Relaxed structures: amorphous Si87Al13 oxynitride with 87% N

A learned potential made each cell by melting and quenching, and DFT then relaxed it at 0 K.

A cell of the glass, with its volume free (Al5N51O7Si38), relaxed in r2SCAN+rVV10:
101
Lattice="10.3102 0 0 0 10.3102 0 0 0 10.3102" pbc="T T T"
N 10.102 2.363 0.129
Si 10.299 5.975 0.356
N 5.832 9.585 0.404
N 8.651 8.719 0.515
Si 7.573 10.103 0.459
O 7.404 3.837 0.566
Si 5.81 3.773 0.823
N 1.011 4.817 1.102
Si 3.883 5.958 1.148
O 5.478 5.451 1.268
N 8.878 6.088 1.318
N 7.706 0.953 1.7
Si 9.328 1.917 1.683
Si 8.217 4.568 1.863
Si 8.431 7.642 1.872
Si 5.478 8.741 1.883
N 5.366 2.593 2
N 4.144 7.56 1.961
N 3.327 4.665 2.223
N 6.742 7.624 2.351
N 0.013 0.9 2.561
N 8.997 3.285 2.6
Si 6.304 1.286 2.705
Si 1.695 5.006 2.704
Si 3.946 3.091 2.816
Si 6.058 6.109 2.875
N 2.688 1.926 3
N 1.89 9.218 3.022
N 5.253 10.07 2.982
Si 1.563 0.598 3.136
N 7.042 4.823 3.058
Si 3.006 7.919 3.157
N 9.422 8.02 3.197
N 1.771 6.703 3.25
Si 0.724 8.033 3.673
N 1.198 4.04 4.073
O 4.959 6.04 4.102
Al 7.855 3.542 4.192
Al 9.667 1.2 4.274
N 6.755 1.817 4.266
Si 2.142 2.646 4.529
N 4.13 3.369 4.544
Si 4.669 9.756 4.599
O 3.727 8.303 4.672
N 1.129 1.114 4.849
N 8.884 5.141 4.844
Si 8.982 8.533 4.782
N 8.599 10.146 4.779
Si 10.206 4.248 5.217
Si 7.151 0.49 5.302
O 3.851 0.652 5.254
N 9.259 2.712 5.332
Si 4.713 4.856 5.257
N 0.381 8.352 5.353
N 5.985 9.535 5.591
N 7.94 7.585 5.674
Si 7.843 5.866 5.907
Al 4.24 2.14 6.046
N 6.315 4.761 5.991
N 2.352 2.598 6.339
N 3.389 5.245 6.346
Al 3.353 7.076 6.475
Si 1.24 1.22 6.592
O 0.649 4.612 6.64
N 7.489 1.161 6.819
Si 8.74 2.313 6.917
Si 0.91 8.59 6.994
Si 2.159 4.195 7.097
Si 5.727 8.876 7.171
N 4.874 7.475 7.326
N 1.805 10.117 7.336
Si 8.408 7.793 7.374
N 8.384 6.128 7.527
N 10.179 1.677 7.631
N 4.826 2.945 7.612
Si 6.249 3.942 7.587
N 1.988 7.424 7.622
N 7.92 3.458 7.845
N 9.806 8.545 7.995
N 7.221 8.789 7.985
N 5.377 0.022 8.135
Si 7.133 0.195 8.138
Si 8.25 4.911 8.674
Al 5.081 6.32 8.705
N 2.146 3.659 8.808
N 6.402 5.113 8.873
Si 3.708 2.787 8.996
Si 2.141 0 9.066
Si 9.828 1.162 9.256
Si 2.399 7.483 9.316
N 8.157 0.653 9.397
N 9.813 4.894 9.42
N 3.36 1.174 9.502
N 3.144 9.026 9.613
Si 4.536 10.079 9.581
Si 10.051 8.714 9.739
N 3.576 6.307 9.823
N 0.581 10.216 9.784
Si 0.716 3.765 9.987
O 4.583 3.557 10.122
N 0.824 7.425 10.217

A cell of the glass, with its volume free (Al5N51O7Si38), relaxed in r2SCAN+rVV10:
101
Lattice="10.2916 0 0 0 10.2916 0 0 0 10.2916" pbc="T T T"
N 5.517 0.451 0.277
Al 10.123 7.228 0.274
N 9.619 0.723 0.521
N 9.27 3.808 0.506
N 2.973 5.034 0.496
O 7.108 2.421 0.591
Al 3.8 1.01 0.803
Si 2.822 3.355 0.752
Si 7.599 3.943 0.962
Al 0.787 1.62 1.053
N 4.081 2.652 1.627
N 0.225 5.967 1.574
Si 5.944 7.392 1.625
Si 3.506 8.678 1.609
N 1.353 3.284 1.661
Si 10.239 4.354 1.787
N 9.984 8.37 1.916
Si 9.57 10.133 1.92
Al 6.159 0.055 2.147
Si 3.401 5.763 2.078
N 5.109 8.767 2.147
O 2.958 10.202 2.134
N 5.119 5.98 2.241
N 2.595 7.364 2.185
N 7.906 9.798 2.332
N 7.395 7.007 2.473
Si 0.872 7.184 2.565
N 0.55 0.682 2.699
N 7.514 4.205 2.682
Si 8.408 8.27 2.886
Si 6.594 5.67 3.227
Si 4.372 2.475 3.307
Si 1.576 3.417 3.409
N 2.534 4.934 3.4
N 5.392 1.105 3.471
N 10.077 3.731 3.455
Si 1.963 0.481 3.566
O 8.386 1.556 3.909
N 2.636 2.098 3.889
Si 8.424 3.211 3.883
O 5.139 3.778 3.987
N 0.748 6.872 4.235
N 8.881 8.639 4.484
Si 2.167 6.025 4.722
N 1.88 9.569 4.83
Si 8.474 0.159 4.884
N 6.453 5.98 4.937
Si 5.518 0.737 5.132
Si 5.933 4.331 5.341
N 3.472 7.027 5.343
N 7.65 3.656 5.399
Si 9.847 7.415 5.353
Si 3.182 8.672 5.594
N 4.418 9.841 5.681
N 7.004 0.175 5.772
N 9.757 0.518 5.931
O 5.109 2.066 5.952
N 8.948 6.087 6.072
N 2.091 5.214 6.177
Si 0.873 9.799 6.3
N 0.073 3.412 6.351
Si 8.867 4.355 6.428
Si 7.308 6.683 6.408
N 4.809 4.6 6.565
Si 3.644 5.837 6.731
N 0.262 8.199 6.704
Si 0.009 1.789 6.94
N 7.812 8.279 7.1
Si 1.433 4.108 7.203
N 1.428 0.834 7.259
Al 4.494 2.946 7.329
N 2.848 8.878 7.377
Si 7.025 9.778 7.38
Si 4.182 9.925 7.359
N 2.7 3.137 7.726
N 6.612 6.05 7.872
Si 9.325 8.152 7.956
N 8.382 4.132 8.066
N 5.535 9.316 8.108
O 3.917 1.019 8.178
N 3.294 6.352 8.34
Si 2.387 1.643 8.387
N 9.918 2.067 8.613
Si 6.742 4.415 8.579
O 9.764 9.571 8.643
N 7.524 0.602 8.692
N 5.791 2.967 8.659
N 0.837 4.654 8.777
Si 2.743 7.942 8.827
Si 9.674 3.737 9.117
Si 9.155 0.664 9.229
N 8.885 7.136 9.276
Si 7.246 6.648 9.401
Si 2.058 5.722 9.451
Si 6.429 1.666 9.594
N 1.415 7.321 9.675
Si 5.343 9.132 9.792
N 2.343 1.778 10.149
N 3.635 8.833 10.118
N 6.937 5.098 10.184
N 6.281 7.784 10.273

A cell of the glass, with its volume free (Al6N52O7Si38), relaxed in r2SCAN+rVV10:
103
Lattice="10.5806 0 0 0 10.5806 0 0 0 10.5806" pbc="T T T"
N 8.875 0.923 0.224
Si 8.742 4.289 0.24
Si 3.088 6.634 0.202
N 1.393 6.878 0.228
O 3.772 8.146 0.185
N 3.363 0.35 0.307
Al 4.942 1.38 0.272
N 5.393 5.278 0.325
N 7.139 7.473 0.256
N 1.191 1.944 0.493
N 3.946 2.814 0.983
Si 3.322 9.454 1.113
Si 6.6 6.157 1.179
N 9.691 7.925 1.287
Si 2.614 1.703 1.413
O 9.789 3.793 1.514
Si 4.425 4.361 1.51
N 7.863 5.113 1.463
Si 0.807 7.837 1.49
O 1.768 9.169 1.482
N 6.193 0.964 1.661
Si 8.041 1.012 1.711
N 3.262 5.664 1.704
N 4.579 9.376 2.22
N 7.802 2.496 2.633
Si 8.544 4.031 2.62
Al 8.608 8.478 2.694
N 8.586 10.297 2.668
N 6.34 6.746 2.776
Si 6.104 2.433 2.894
N 5.476 4.082 2.929
N 2.559 1.345 2.998
Si 5.573 10.516 3.024
N 1.241 7.222 3.055
Si 5.276 8.089 3.134
Si 2.711 6.351 3.227
O 10.016 1.588 3.813
N 3.982 7.325 3.837
Si 6.369 5.309 3.878
N 5.405 1.345 4.025
N 6.224 9.223 4.001
N 0.725 9.996 4.027
Si 9.656 10.576 3.982
N 7.993 4.728 4.163
Si 2.003 0.569 4.325
N 9.5 8.195 4.272
Si 0.701 8.314 4.304
N 2.744 5.477 4.739
N 10.499 4.018 4.976
Si 10.377 2.342 5.185
N 3.392 10.422 5.236
Si 4.146 6.534 5.326
Si 1.291 4.923 5.52
N 5.738 5.739 5.46
N 8.762 10.41 5.528
Si 4.69 0.989 5.558
N 1.295 1.626 5.649
Si 8.868 4.287 5.617
O 0.35 6.251 5.711
N 1.697 8.262 5.8
Si 8.783 8.682 5.76
Al 5.958 9.01 5.819
N 8.783 2.536 6.019
N 7.345 7.936 6.272
N 4.361 7.936 6.431
Si 3.023 9.162 6.368
N 6.048 0.254 6.465
Si 8.017 1.035 6.469
N 4.017 2.187 6.528
Si 2.297 2.448 6.748
Si 6.888 6.339 6.683
Si 0.627 7.431 6.803
N 1.923 4.111 6.864
N 8.427 5.448 6.9
O 9.92 8.389 6.874
N 3.013 9.485 8.032
N 7.84 0.877 8.164
Si 4.288 2.399 8.228
Si 9.276 6.271 8.215
N 0.442 6.496 8.201
Si 6.231 0.182 8.253
Al 2.781 4.805 8.328
N 6.214 6.41 8.322
Al 4.237 8.176 8.44
N 2.465 1.992 8.505
N 4.466 4.031 8.495
N 5.92 9.134 8.759
N 8.611 7.713 8.892
N 10.31 2.066 9.03
N 5.275 1.329 9.055
N 3.607 6.369 9.106
Si 6.92 7.83 9.122
Al 2.364 0.119 9.204
Si 5.131 5.378 9.205
Si 8.608 1.952 9.335
Si 1.195 2.774 9.558
N 1.562 4.404 9.656
N 7.869 3.364 9.779
Si 0.667 5.796 9.757
O 0.746 10.206 9.755
N 9.508 5.656 9.975
Si 10.555 0.893 10.384
Si 8.848 7.296 10.565
